Relaxed surfaces of AlBiPd2 (P4/nmm)

Miller indices refer to the conventional cell with roughly a = 4.3 Å, c = 8.0 Å. A slab's termination, or an adsorbate's site, needn't be the most stable one. Unless it was free, the lattice is the bulk crystal's, which may come from another functional.

A (001) slab (4 Al, 4 Bi and 8 Pd atoms), relaxed in r2SCAN:
16
Lattice="4.1011 0 0 0 4.1011 0 0 0 30.7879" pbc="T T F"
Bi 1.025 1.025 7.369
Pd 3.076 1.025 9.323
Pd 1.025 3.076 9.323
Al 1.025 1.025 10.917
Al 3.076 3.076 10.855
Pd 3.076 1.025 12.419
Pd 1.025 3.076 12.419
Bi 3.076 3.076 14.52
Bi 1.025 1.025 16.268
Pd 3.076 1.025 18.369
Pd 1.025 3.076 18.369
Al 1.025 1.025 19.933
Al 3.076 3.076 19.871
Pd 3.076 1.025 21.465
Pd 1.025 3.076 21.465
Bi 3.076 3.076 23.419
